Relaxed point defects in NaInCdBr2I2 (Pnma)

Each is one defect in a periodic cell, named by the atoms that it adds and removes. Nearby atoms may have rearranged, and its site needn't be the most stable one. Unless it was free, the lattice is the bulk crystal's, which may come from another functional.

One Br vacancy (Br15Cd8I16In8Na8, charge +1), relaxed in r2SCAN:
55
Lattice="0 9.3544 -7.209 0 9.3544 7.209 16.5398 0 0" pbc="T T T"
I 10.482 9.407 -5.687
I 2.333 9.399 -5.137
Br 7.004 7.135 -4.985
Cd 1.073 11.688 -4.067
In 12.679 11.696 -3.917
Na 8.47 9.094 -3.255
Na 8.481 14.298 -3.255
In 3.995 7.023 -3.21
Cd 15.421 6.985 -3.132
Br 9.411 11.693 -2.23
I 14.087 4.709 -2.123
I 14.122 9.294 -2.107
I 14.109 14.1 -2.105
Br 9.445 6.793 -1.831
Br 1.085 7.004 -1.674
Br 1.084 16.375 -1.676
Br 1.064 2.337 -1.507
I 5.902 4.644 -1.488
Br 1.259 11.692 -1.484
I 5.974 9.219 -1.37
I 5.99 14.162 -1.375
Cd 7.204 6.876 -0.381
Cd 7.198 16.513 -0.378
In 12.346 7.016 -0.261
In 12.348 16.369 -0.261
In 3.796 2.346 0.047
Na 16.459 4.734 0.016
Na 0.038 9.35 -0.03
Na 0.033 14.033 -0.033
Na 16.457 18.643 0.016
Cd 10.097 2.342 0.09
In 4.278 11.696 0.304
Cd 9.255 11.693 0.394
I 10.57 9.398 1.381
I 10.564 13.994 1.378
I 10.474 4.623 1.517
Br 15.264 7.056 1.479
Br 15.264 16.326 1.48
Br 15.479 11.694 1.581
Br 15.382 2.336 1.685
Br 7.094 11.694 1.941
I 2.333 4.627 2.079
I 2.427 9.398 2.117
I 2.427 13.988 2.115
Br 7.005 6.902 2.221
In 12.642 11.694 3.025
Cd 1.123 11.694 3.075
Na 8.19 9.334 3.508
Na 8.196 14.061 3.509
In 3.997 7.001 3.995
Cd 15.417 7.049 4.078
Br 9.708 11.696 4.798
I 14.085 9.333 5.086
Br 9.44 7.251 5.384
I 5.881 9.384 5.72

One Br vacancy (Br15Cd8I16In8Na8, charge -1), relaxed in r2SCAN:
55
Lattice="0 9.3544 -7.209 0 9.3544 7.209 16.5398 0 0" pbc="T T T"
I 10.64 9.46 -5.706
I 2.496 9.377 -5.195
Br 6.986 7.06 -5.036
Cd 1.248 11.703 -4.22
In 12.359 11.687 -4.053
Na 8.61 9.017 -3.455
In 3.884 7.035 -3.266
Cd 15.365 7.019 -3.095
Br 9.358 11.693 -2.271
I 14.129 4.692 -2.116
I 14.104 9.282 -2.055
I 14.089 14.092 -2.057
Br 9.472 6.748 -1.863
Br 1.097 7.003 -1.691
Br 1.099 16.37 -1.693
Br 1.301 2.343 -1.586
Br 1.261 11.702 -1.603
I 5.795 4.667 -1.498
I 6.054 9.196 -1.52
I 6.06 14.205 -1.504
Cd 7.243 6.865 -0.425
Cd 7.235 16.545 -0.417
Na 0.051 4.616 -0.051
In 12.325 6.822 -0.113
In 12.32 16.549 -0.115
Na 0.056 0.063 -0.047
Na 16.53 9.385 -0.018
Na 16.522 14.002 -0.023
In 4.245 11.705 0.063
Cd 9.149 11.684 0.345
Cd 8.329 2.338 0.739
In 5.294 2.341 0.835
I 10.463 9.401 1.345
I 10.468 13.965 1.347
I 10.629 4.563 1.5
Br 15.377 6.989 1.508
Br 15.373 16.392 1.505
Br 15.513 2.343 1.632
Br 15.504 11.696 1.61
Br 6.959 11.69 1.849
I 2.5 4.666 2.002
I 2.53 9.439 1.973
I 2.527 13.963 1.967
Br 6.985 6.98 2.164
Cd 1.159 11.702 3.046
In 12.072 11.674 3.385
Na 8.211 9.488 3.598
Na 8.225 13.898 3.6
Na 8.602 5.021 3.759
In 3.878 7.001 3.938
Cd 15.363 7 4.118
Br 9.524 11.688 4.964
I 14.14 9.332 5.106
Br 9.46 7.297 5.35
I 5.78 9.375 5.709

One I vacancy (Br16Cd8I15In8Na8, charge +1), relaxed in r2SCAN:
55
Lattice="0 9.3544 -7.209 0 9.3544 7.209 16.5398 0 0" pbc="T T T"
I 10.697 9.311 -5.781
Br 15.366 11.484 -5.552
Br 7.209 11.677 -5.342
Br 7.002 7.02 -5.065
In 12.464 11.548 -3.944
Na 8.316 9.269 -3.582
Cd 0.173 12.523 -3.57
Na 8.308 14.016 -3.599
In 3.984 7.148 -3.391
Cd 15.482 7.026 -3.143
I 14.509 14.015 -2.285
Br 9.517 11.647 -2.169
I 14.206 4.728 -2.12
I 14.18 9.3 -2.076
Br 9.35 6.89 -1.915
Br 1.204 7.066 -1.741
I 5.616 4.833 -1.551
Br 1.193 16.483 -1.648
I 5.907 9.298 -1.505
I 5.934 14.076 -1.488
Br 1.327 2.245 -1.394
Br 1.33 11.657 -1.42
Cd 7.162 16.397 -0.46
Cd 7.165 7 -0.443
In 12.134 16.287 -0.427
In 12.27 6.982 -0.339
Na 0.11 4.673 -0.133
Na 0.02 9.377 0.004
Na 0.128 14.01 0.19
In 4.332 11.687 0.338
Cd 9.436 2.302 0.408
In 4.447 2.388 0.416
Cd 9.334 11.665 0.436
Br 15.318 6.997 1.383
I 10.714 4.563 1.509
I 10.673 9.405 1.477
I 10.567 13.997 1.477
Br 15.398 16.406 1.462
Br 15.46 11.699 1.756
Br 7.13 11.652 1.921
Br 7.02 6.958 2.145
I 2.395 9.342 2.091
I 2.161 4.57 2.25
I 2.513 13.906 2.259
Cd 1.138 11.61 3.209
In 12.536 11.734 3.236
Na 8.271 9.347 3.568
Na 8.188 13.991 3.603
In 3.992 6.989 3.909
Cd 15.642 7.16 3.948
I 14.07 9.243 5.006
Br 9.517 11.687 5.026
Br 9.39 7.055 5.275
I 5.858 9.338 5.706
Na 16.407 9.375 7.102

One I vacancy (Br16Cd8I15In8Na8, charge -1), relaxed in r2SCAN:
55
Lattice="0 9.3544 -7.209 0 9.3544 7.209 16.5398 0 0" pbc="T T T"
I 10.622 9.387 -5.708
Br 15.733 11.475 -5.519
Br 7.138 11.756 -5.261
Br 6.983 7.064 -5.093
Cd 2.267 10.556 -4.264
In 13.086 11.629 -4.257
Na 8.037 4.659 -3.56
In 3.68 7.64 -3.617
Na 8.222 9.364 -3.577
Na 8.271 13.993 -3.569
Cd 15.489 7.071 -3.128
I 14.12 9.309 -2.055
Br 9.476 11.638 -2.057
I 14.155 14.036 -2.1
I 14.281 4.767 -2.026
Br 9.164 6.978 -1.848
I 5.414 4.898 -1.664
Br 1.199 7.197 -1.729
Br 1.067 16.409 -1.687
I 5.705 9.375 -1.553
Br 1.283 2.306 -1.477
I 5.919 14.072 -1.468
Br 1.523 11.646 -1.387
Cd 6.861 7.005 -0.507
Cd 7.159 16.408 -0.486
In 12.123 6.993 -0.369
In 12.18 16.315 -0.307
Na 0.072 9.483 -0.061
Na 0.133 13.92 -0.122
Na 0.051 4.516 0.23
In 4.029 11.732 0.344
In 4.101 2.43 0.502
Cd 9.374 2.361 0.527
Cd 9.331 11.669 0.529
Br 15.25 6.99 1.433
Br 15.349 16.386 1.483
I 10.67 4.644 1.571
I 10.759 9.438 1.587
I 10.547 14.006 1.585
Br 15.383 11.728 1.695
I 2.587 4.788 2.006
Br 7.159 11.604 2.007
Br 6.955 7.009 2.1
I 2.306 9.397 2.17
I 2.312 14.071 2.206
Cd 1.076 11.731 3.137
In 12.563 11.799 3.332
Na 8.278 9.361 3.636
In 4.003 6.966 3.887
Cd 15.425 6.962 4.026
I 14.025 9.229 5.032
Br 9.499 11.775 5.137
Br 9.405 7 5.259
I 5.955 9.383 5.755
Na 16.418 9.378 7.093

One Na vacancy (Br16Cd8I16In8Na7, charge -1), relaxed in r2SCAN:
55
Lattice="0 9.3544 -7.209 0 9.3544 7.209 16.5398 0 0" pbc="T T T"
I 10.629 9.427 -5.692
Br 7.124 11.715 -5.282
Br 7.002 7.018 -5.082
I 2.352 9.424 -5.093
Cd 1.084 11.702 -4.084
In 12.599 11.728 -3.902
Na 8.271 4.678 -3.605
Na 8.248 9.383 -3.625
In 3.925 7.072 -3.287
Cd 15.409 6.916 -3.141
I 14.169 9.259 -2.128
Br 9.478 11.696 -2.108
I 14.09 4.683 -1.981
Br 9.432 7.031 -1.951
I 14.031 14.134 -2.045
Br 1.189 16.025 -1.846
Br 1.097 7.005 -1.695
Br 1.345 2.581 -1.506
I 5.923 4.723 -1.5
I 5.903 9.288 -1.495
Br 1.263 11.667 -1.465
I 5.886 14.086 -1.502
Cd 7.224 6.999 -0.486
Cd 7.216 16.365 -0.47
In 12.285 7.02 -0.281
In 12.428 16.441 -0.23
Na 0.013 4.715 0.049
Na 0 9.353 0
Na 16.53 13.995 -0.048
In 4.114 2.272 0.227
In 4.259 11.689 0.283
Cd 9.326 2.344 0.474
Cd 9.32 11.714 0.488
I 10.659 4.623 1.505
Br 15.281 7.042 1.468
I 10.637 9.422 1.495
I 10.622 13.99 1.501
Br 15.198 16.131 1.504
Br 15.444 11.704 1.694
Br 15.357 2.685 1.846
I 2.516 4.577 2.043
Br 7.111 11.681 1.952
I 2.45 14.027 1.981
Br 7.066 7.016 2.11
I 2.374 9.45 2.126
Cd 1.133 11.791 3.138
In 12.616 11.635 3.288
Na 8.271 4.678 3.605
Na 8.294 9.332 3.628
In 3.947 6.982 3.901
Cd 15.462 7.009 4.085
I 14.191 9.281 5.091
Br 9.542 11.693 5.085
Br 9.417 6.997 5.283
I 5.913 9.283 5.696

One Cd vacancy (Br16Cd7I16In8Na8, charge -2), relaxed in r2SCAN:
55
Lattice="0 9.3544 -7.209 0 9.3544 7.209 16.5398 0 0" pbc="T T T"
Na 16.519 9.421 -7.031
I 10.643 9.391 -5.733
I 2.5 9.274 -5.228
Br 7.15 11.687 -5.231
Br 7.086 7.015 -5.101
In 12.825 11.692 -4.162
Na 8.267 9.381 -3.599
Na 8.273 14.002 -3.606
In 3.904 7.186 -3.333
Cd 15.486 7.03 -3.15
I 14.157 4.771 -2.098
I 14.158 9.291 -2.105
Br 9.523 11.688 -2.089
I 14.148 14.099 -2.119
Br 9.441 7.053 -1.946
Br 1.116 7.017 -1.659
Br 1.115 16.365 -1.659
Br 1.209 2.335 -1.465
I 6.011 4.668 -1.476
I 5.941 9.341 -1.443
I 5.963 14.04 -1.449
Br 1.418 11.696 -1.226
Cd 7.18 6.997 -0.507
Cd 7.179 16.394 -0.507
In 12.263 7.022 -0.332
In 12.259 16.362 -0.333
Na 0.076 9.432 -0.075
Na 0.072 13.958 -0.076
Na 16.523 4.607 0.174
In 3.911 11.699 0.281
In 3.982 2.341 0.446
Cd 9.319 2.336 0.487
Cd 9.335 11.688 0.488
Br 15.029 2.342 1.233
I 10.63 4.647 1.466
Br 15.245 7.066 1.467
I 10.709 9.424 1.525
I 10.7 13.963 1.517
Br 15.244 16.32 1.468
Br 15.322 11.695 1.731
I 2.52 4.778 1.955
Br 7.202 11.684 2.004
Br 7.088 7.018 2.109
I 2.286 9.365 2.203
I 2.284 14.018 2.218
Cd 1.021 11.688 3.151
In 12.576 11.693 3.362
Na 8.275 9.364 3.596
Na 8.277 14.016 3.592
In 3.912 6.856 3.879
Cd 15.485 7.006 4.058
I 14.166 9.267 5.115
Br 9.596 11.687 5.107
Br 9.441 6.984 5.264
I 5.993 9.36 5.73

One Cd vacancy (Br16Cd7I16In8Na8, charge -1, atomic moments summing to 0.7 μB), relaxed in r2SCAN:
55
Lattice="0 9.3544 -7.209 0 9.3544 7.209 16.5398 0 0" pbc="T T T"
Na 0.132 9.443 -7.037
I 10.515 9.387 -5.657
I 3.011 9.43 -5.486
Br 6.949 11.689 -5.348
Br 6.952 7.059 -5.084
In 12.908 11.691 -4.203
Na 8.157 9.342 -3.529
Na 8.163 14.035 -3.534
In 3.898 7.155 -3.364
Cd 15.491 7.042 -3.119
I 14.258 4.748 -2.064
I 14.131 9.277 -2.064
Br 9.358 11.687 -2.108
I 14.121 14.113 -2.072
Br 9.275 6.943 -1.886
Br 1.168 7.084 -1.676
Br 1.163 16.301 -1.675
I 5.751 4.609 -1.595
Br 1.482 2.337 -1.422
I 5.773 9.218 -1.441
I 5.793 14.17 -1.446
Br 1.407 11.695 -1.21
Cd 7.022 6.889 -0.472
Cd 7.031 16.503 -0.478
In 12.244 6.965 -0.331
In 12.24 16.417 -0.337
Na 0.069 9.446 -0.032
Na 0.07 13.943 -0.034
Na 0.131 4.59 0.17
In 4.254 2.345 0.349
In 3.922 11.701 0.269
Cd 9.281 2.329 0.517
Cd 9.364 11.693 0.487
Br 15.214 2.342 1.281
I 10.503 4.638 1.542
Br 15.357 6.988 1.486
I 10.718 9.418 1.513
I 10.714 13.97 1.514
Br 15.364 16.403 1.489
I 2.995 4.59 1.737
Br 15.357 11.696 1.821
Br 7.198 11.689 1.966
Br 6.951 6.971 2.13
I 2.327 9.377 2.207
I 2.331 14.009 2.211
Cd 1.076 11.693 3.199
In 12.592 11.691 3.417
Na 8.249 9.389 3.573
Na 8.243 13.997 3.571
In 3.905 6.881 3.848
Cd 15.49 6.994 4.088
I 14.264 9.291 5.15
Br 9.483 11.692 5.132
Br 9.287 7.092 5.317
I 5.771 9.43 5.609

One In vacancy (Br16Cd8I16In7Na8, charge -1), relaxed in r2SCAN:
55
Lattice="0 9.3544 -7.209 0 9.3544 7.209 16.5398 0 0" pbc="T T T"
Na 0.016 9.361 -7.192
I 10.738 9.408 -5.726
Br 7.233 11.691 -5.257
Br 7.057 7.002 -5.094
I 2.328 9.362 -5.08
Cd 1.177 11.695 -4.113
In 12.623 11.693 -3.946
Na 8.26 9.402 -3.663
Na 8.22 4.671 -3.562
In 4.028 7.005 -3.278
Cd 15.495 7.02 -3.161
I 14.116 4.776 -2.108
I 14.193 9.307 -2.12
Br 9.575 11.689 -2.094
I 14.177 14.086 -2.118
Br 9.403 7.05 -1.937
Br 1.13 6.99 -1.662
Br 1.131 16.387 -1.661
Br 1.058 2.345 -1.511
I 5.904 9.3 -1.499
Br 1.27 11.691 -1.473
I 5.919 14.074 -1.502
I 5.879 4.669 -1.444
Cd 7.152 6.958 -0.5
Cd 7.16 16.421 -0.5
In 12.218 7.049 -0.356
In 12.22 16.343 -0.349
Na 0.006 4.673 0.02
Na 0.021 9.353 -0.032
Na 0.019 14.03 -0.035
In 4.237 11.693 0.3
Cd 9.373 2.342 0.47
Cd 9.337 11.693 0.487
I 10.729 4.637 1.484
Br 15.233 7.051 1.462
I 10.645 9.418 1.539
I 10.639 13.972 1.546
Br 15.243 16.337 1.46
Br 15.372 11.697 1.605
Br 15.405 2.337 1.703
Br 7.125 11.69 1.936
I 2.317 4.686 2.139
Br 7.053 7.03 2.116
I 2.339 9.413 2.105
I 2.351 13.972 2.102
Cd 1.016 11.696 3.121
In 12.571 11.692 3.287
Na 8.262 4.631 3.546
Na 8.228 9.357 3.646
In 4.03 7.026 3.937
Cd 15.493 7.012 4.05
I 14.132 9.261 5.109
Br 9.582 11.696 5.081
Br 9.411 6.979 5.269
I 5.892 9.362 5.766

One interstitial Br atom (Br17Cd8I16In8Na8, charge -1), loosely relaxed in r2SCAN:
57
Lattice="0 9.3544 -7.209 0 9.3544 7.209 16.5398 0 0" pbc="T T T"
I 10.729 9.448 -5.776
Br 15.373 11.502 -5.495
Br 7.197 11.7 -5.305
Br 7.131 7.015 -5.168
I 2.414 9.292 -5.081
Cd 1.015 11.447 -3.962
In 12.604 11.674 -3.925
Na 8.378 9.293 -3.681
Na 8.354 13.993 -3.588
Cd 15.262 6.996 -3.128
In 3.87 6.989 -2.772
Br 9.649 11.677 -2.165
I 14.163 14.057 -2.073
I 14.053 4.691 -2.024
I 14.091 9.32 -2.029
Br 9.195 7.015 -1.861
I 6.126 4.443 -1.69
Br 0.9 6.985 -1.659
I 6.089 9.54 -1.651
I 5.927 14.052 -1.568
Br 1.144 16.339 -1.641
Br 1.215 2.448 -1.366
Br 1.198 11.542 -1.359
Cd 6.717 6.988 -0.491
In 11.939 7.014 -0.475
Cd 7.142 16.379 -0.548
In 12.261 16.375 -0.374
Na 0.055 14.051 -0.009
Na 0.073 18.63 -0.002
Na 16.475 4.684 0.125
Na 16.49 9.3 0.138
In 4.255 2.405 0.343
Br 4.025 6.951 0.272
In 4.277 11.648 0.328
Cd 9.373 2.382 0.42
Cd 9.381 11.644 0.419
I 10.747 13.928 1.424
I 10.727 4.612 1.51
Br 15.193 6.994 1.534
I 10.722 9.41 1.511
Br 15.184 16.344 1.487
Br 15.396 11.832 1.735
Br 7.202 11.684 1.898
Br 7.339 7.01 2.094
I 2.412 14.07 2.119
I 2.255 9.56 2.316
I 2.2 4.429 2.355
Cd 1.059 11.889 3.237
In 4.292 6.996 3.349
In 12.613 11.68 3.282
Na 8.41 14.099 3.517
Na 8.336 9.397 3.622
Cd 15.497 6.993 4.117
Br 9.663 11.693 5.046
I 14.203 9.309 5.133
Br 9.421 7.023 5.266
I 5.897 9.334 5.636

One interstitial I atom (Br16Cd8I17In8Na8, charge +1), loosely relaxed in r2SCAN:
57
Lattice="0 9.3544 -7.209 0 9.3544 7.209 16.5398 0 0" pbc="T T T"
I 10.704 9.421 -5.674
Br 7.108 11.648 -5.311
Br 6.996 6.97 -5.039
I 2.797 9.798 -4.473
Cd 0.964 12.145 -3.887
In 12.338 11.731 -3.752
Na 8.26 9.299 -3.618
Na 8.235 13.988 -3.586
In 4.087 6.784 -3.204
Cd 15.362 7.063 -3.139
I 14.127 4.756 -2.1
I 14.121 9.355 -2.059
Br 9.427 11.659 -2.133
I 14.276 14.058 -2.058
Br 9.468 7.018 -1.946
Br 1.107 7.095 -1.773
Br 1.303 16.046 -1.811
I 5.857 9.232 -1.494
I 5.823 14.1 -1.501
Br 1.065 2.392 -1.405
I 6.016 4.686 -1.441
Br 1.319 11.76 -1.368
Cd 7.295 7.039 -0.459
Cd 7.206 16.326 -0.426
In 12.181 16.352 -0.37
In 12.288 7.009 -0.279
Na 0.061 4.823 -0.085
Na 0 9.362 -0.004
Na 15.931 0.391 0.157
In 4.387 2.374 0.236
Na 16.446 13.987 0.202
In 4.333 11.659 0.431
I 2.185 17.664 0.42
Cd 9.357 2.321 0.466
Cd 9.333 11.684 0.475
I 10.614 4.616 1.531
Br 15.344 7.018 1.459
I 10.694 9.43 1.486
I 10.625 14.004 1.455
Br 15.132 16.442 1.461
Br 15.345 11.656 1.675
Br 15.368 2.575 1.855
I 2.472 4.748 2.028
Br 7.156 11.67 1.981
Br 7.129 7.027 2.14
I 2.318 9.39 2.172
I 2.353 13.884 2.178
Cd 0.974 11.641 3.207
In 12.503 11.774 3.245
Na 8.397 9.357 3.64
Na 8.335 14.006 3.617
In 4.32 7.112 3.76
Cd 15.431 7.003 4.051
I 14.127 9.281 4.975
Br 9.597 11.692 5.083
Br 9.396 6.946 5.286
I 6.035 9.328 5.722

One interstitial I atom (Br16Cd8I17In8Na8, charge -1), relaxed in r2SCAN:
57
Lattice="0 9.3544 -7.209 0 9.3544 7.209 16.5398 0 0" pbc="T T T"
I 10.118 9.279 -5.535
I 1.997 9.593 -5.152
Br 6.962 6.893 -5.022
In 12.493 11.544 -4.204
Cd 1.507 12.032 -3.886
Na 8.3 4.646 -3.559
In 3.92 7.144 -3.532
Na 8.321 14.052 -3.502
Cd 15.679 7.131 -3.279
Na 8.093 9.316 -3.268
I 14.364 4.826 -2.386
I 14.335 9.349 -2.215
Br 9.4 11.651 -1.992
Br 0.972 15.706 -2.001
Br 9.185 6.978 -1.768
Br 1.319 7.072 -1.735
I 13.629 13.95 -1.679
I 5.616 4.766 -1.642
Br 1.136 2.233 -1.484
I 5.6 9.244 -1.37
I 5.932 14.105 -1.41
Br 1.559 11.688 -1.314
In 12.444 6.979 -0.454
Cd 6.946 6.929 -0.384
Cd 7.367 16.351 -0.382
In 12.519 16.844 -0.26
Na 0.129 4.698 -0.167
I 13.43 1.544 0.016
Na 0.059 9.331 0.008
Na 16.357 13.823 -0.02
In 4.358 2.267 0.244
Cd 9.273 2.349 0.603
Cd 9.579 11.705 0.611
In 4.399 11.774 0.569
Br 15.253 6.904 1.09
Br 15.445 16.378 1.322
I 10.612 4.658 1.532
I 10.822 9.356 1.578
Br 15.355 11.55 1.633
I 10.807 13.959 1.689
I 2.928 4.717 1.947
Br 6.979 2.612 1.959
Br 7.291 11.601 2.01
I 2.419 9.378 2.144
Br 6.887 6.984 2.211
I 2.234 13.966 2.176
Br 15.7 3.467 2.405
Cd 0.981 11.62 3.111
Na 8.386 9.252 3.602
Cd 15.323 6.003 3.68
In 12.518 11.45 3.881
In 3.949 7.018 4.134
I 14.325 8.605 4.341
Br 9.438 11.684 5.202
Br 9.507 6.96 5.293
I 6.096 9.289 5.778
Na 16.205 9.285 6.813

One interstitial Na atom (Br16Cd8I16In8Na9, charge +1), relaxed in r2SCAN:
57
Lattice="0 9.3544 -7.209 0 9.3544 7.209 16.5398 0 0" pbc="T T T"
I 10.709 9.468 -5.705
Na 13.876 9.384 -5.614
Br 7.172 11.62 -5.297
Br 7.022 6.991 -5.082
I 2.448 9.389 -5.076
Cd 1.1 11.654 -4.081
Na 8.239 9.319 -3.615
In 12.168 11.955 -3.644
In 4.027 6.956 -3.25
Cd 15.581 6.9 -3.118
I 14.145 9.25 -2.359
I 14.19 4.697 -2.095
Br 9.414 11.743 -2.106
I 14.099 14.142 -2.089
Br 9.413 7.044 -1.961
Br 1.177 16.207 -1.79
Br 1.163 7.041 -1.59
Br 1.372 2.459 -1.515
I 5.98 4.691 -1.483
I 5.878 9.297 -1.521
Br 1.216 11.63 -1.482
I 5.77 14.058 -1.527
Cd 7.195 7.031 -0.492
Cd 7.031 16.334 -0.469
In 11.948 16.256 -0.524
In 12.224 7.038 -0.393
Na 0.011 13.955 -0.074
Na 0.025 4.73 0.023
Na 16.474 9.359 0.003
In 4.295 2.368 0.333
In 4.233 11.65 0.331
Cd 9.33 2.396 0.41
Cd 9.354 11.691 0.516
I 10.584 4.681 1.511
Br 15.178 7.082 1.498
I 10.636 9.39 1.493
I 10.759 13.94 1.518
Br 15.452 16.389 1.471
Br 15.41 2.391 1.663
Br 15.395 11.718 1.677
Br 7.136 11.744 1.934
I 2.378 14.019 2.019
I 2.368 4.598 2.108
Br 7.003 7.047 2.104
I 2.294 9.401 2.113
Cd 1.109 11.752 3.096
In 12.633 11.62 3.31
Na 8.097 4.668 3.54
Na 8.192 9.398 3.573
Na 8.304 14.031 3.583
In 4.043 7.01 3.797
Cd 15.436 7.066 4.083
Br 9.569 11.669 5.049
Br 9.264 6.957 5.253
I 14.318 9.358 5.34
I 5.83 9.29 5.694
Na 0.551 9.276 6.888

One interstitial Cd atom (Br16Cd9I16In8Na8, charge +2), relaxed in r2SCAN:
57
Lattice="0 9.3544 -7.209 0 9.3544 7.209 16.5398 0 0" pbc="T T T"
Na 16.122 9.294 -7.155
I 10.813 9.347 -5.763
Br 6.994 7.116 -5.05
I 1.725 9.511 -4.817
In 12.314 11.671 -3.772
Na 8.449 9.147 -3.535
Cd 16.423 11.652 -3.487
In 3.812 7.174 -3.256
Cd 15.533 6.959 -3.173
Br 9.275 11.688 -2.276
I 13.968 4.816 -2.212
I 14.525 9.47 -2.224
I 14.5 13.89 -2.227
Br 9.454 6.815 -1.936
I 5.913 4.668 -1.618
Br 1.135 6.84 -1.616
Br 1.118 16.521 -1.632
I 5.992 9.206 -1.452
I 6.025 14.172 -1.46
Br 0.946 2.339 -1.298
Br 1.376 11.69 -1.312
Cd 7.326 6.983 -0.397
In 12.311 7.132 -0.412
In 12.333 16.24 -0.394
Cd 7.352 16.396 -0.395
In 5.286 2.333 0.046
Na 16.099 4.723 0.077
Na 0.146 13.988 0.135
Na 0.162 9.39 0.162
Cd 9.825 2.333 0.271
In 4.336 11.703 0.28
Cd 9.146 11.686 0.336
Cd 2.69 2.345 0.874
I 10.539 9.423 1.296
I 10.521 13.96 1.29
Br 15.196 7.158 1.444
Br 15.211 16.224 1.446
Br 14.891 2.328 1.526
I 10.84 4.664 1.453
Br 7.41 2.344 1.643
Br 15.51 11.689 1.817
Br 7.056 11.691 1.958
Br 7.002 6.907 2.16
I 2.558 9.44 2.278
I 2.55 13.948 2.267
I 1.707 4.512 2.407
In 12.523 11.693 3.073
Cd 1.187 11.695 3.234
Na 8.321 9.356 3.462
Na 8.318 14.03 3.462
Na 8.47 4.886 3.676
In 3.801 6.839 3.954
Cd 15.502 7.039 4.033
Br 9.627 11.695 4.91
I 13.97 9.208 5.002
Br 9.472 7.219 5.267
I 5.92 9.352 5.599

One interstitial Cd atom (Br16Cd9I16In8Na8, charge +1, atomic moments summing to 0.6 μB), relaxed in r2SCAN:
57
Lattice="0 9.3544 -7.209 0 9.3544 7.209 16.5398 0 0" pbc="T T T"
I 10.909 9.319 -5.815
Br 7.542 11.697 -5.26
Br 7.035 7.093 -5.142
I 1.626 9.553 -4.8
In 12.367 11.669 -3.834
Na 8.458 9.267 -3.631
Cd 16.443 11.691 -3.514
In 3.856 7.312 -3.382
Cd 15.623 7.047 -3.218
I 14.012 4.925 -2.23
I 14.536 9.509 -2.219
I 14.523 13.865 -2.23
Br 9.482 11.682 -2.093
Br 9.407 6.955 -1.958
I 5.66 5.059 -1.726
Br 1.181 6.9 -1.612
I 5.97 9.447 -1.571
I 5.995 13.93 -1.568
Br 1.17 16.473 -1.619
Br 0.995 2.334 -1.3
Br 1.379 11.688 -1.269
Cd 7.198 7.159 -0.508
In 12.25 7.208 -0.461
Cd 7.22 16.218 -0.503
In 12.267 16.159 -0.442
In 5.554 2.336 -0.153
Na 16.157 4.686 0.022
Na 16.156 18.686 0.012
Na 0.144 14.012 0.148
Na 0.155 9.366 0.154
Cd 9.769 2.334 0.393
In 4.281 11.697 0.379
Cd 9.276 11.683 0.501
Cd 2.955 2.326 0.911
I 10.931 4.689 1.401
Br 15.175 7.125 1.416
Br 15.175 16.254 1.421
Br 14.852 2.327 1.486
I 10.622 9.415 1.525
I 10.588 13.968 1.529
Br 15.436 11.688 1.806
Br 7.084 11.678 1.989
Br 7.047 6.933 2.065
I 2.46 9.408 2.329
I 2.452 13.982 2.318
I 1.633 4.464 2.418
Cd 1.105 11.695 3.257
In 12.535 11.693 3.287
Na 8.467 4.761 3.578
Na 8.219 9.304 3.554
Na 8.194 14.07 3.553
In 3.859 6.715 3.837
Cd 15.611 6.973 3.986
I 14.007 9.096 4.979
Br 9.422 11.693 5.041
Br 9.425 7.065 5.251
I 5.681 8.963 5.492

One interstitial In atom (Br16Cd8I16In9Na8, charge +3), loosely relaxed in r2SCAN:
57
Lattice="0 9.3544 -7.209 0 9.3544 7.209 16.5398 0 0" pbc="T T T"
I 10.438 9.443 -5.772
Br 7.063 7.019 -4.989
I 2.107 9.325 -5.047
Cd 1.103 11.765 -4.028
In 12.668 11.444 -3.912
Na 7.974 9.609 -3.831
In 4.008 7.014 -3.516
Na 8.385 13.885 -3.409
Cd 16.05 6.99 -3.331
Br 9.589 11.469 -2.163
I 13.814 14.033 -2.119
I 14.359 9.141 -1.956
I 14.313 4.894 -1.935
Br 9.401 7.037 -1.948
Br 0.781 16.369 -1.673
I 5.732 4.645 -1.6
I 5.713 9.428 -1.633
Br 1.358 6.994 -1.531
Br 1.171 2.249 -1.424
Br 1.201 11.781 -1.425
I 6.011 14.007 -1.383
Cd 6.838 7.045 -0.834
Cd 7.208 16.364 -0.41
In 13.255 7.042 -0.308
In 12.016 16.373 -0.261
Na 16.285 0.033 0.01
Na 0.247 4.596 0.047
Na 0.292 9.413 0.024
Na 16.284 13.99 -0.007
In 4.113 2.254 0.346
Cd 9.106 2.296 0.339
Cd 9.13 11.746 0.357
In 4.127 11.778 0.374
In 10.503 7.034 0.47
Br 15.309 7.026 1.49
I 10.432 13.966 1.457
Br 15.05 16.357 1.532
I 10.848 4.417 1.613
Br 7.977 7.044 1.598
I 10.879 9.63 1.645
Br 15.399 11.557 1.729
Br 15.385 2.449 1.758
Br 7.043 2.657 1.898
Br 7.057 11.366 1.899
I 2.494 4.665 2.196
I 2.491 9.347 2.213
I 2.087 14.063 2.178
Cd 1.102 11.607 3.181
In 12.7 11.946 3.277
Na 7.97 13.782 3.389
Na 8.384 9.478 3.797
Cd 15.03 7.027 4.205
In 3.628 6.994 4.385
Br 9.583 11.906 5.033
I 13.835 9.379 5.097
Br 9.375 7.009 5.208
I 5.991 9.354 5.807
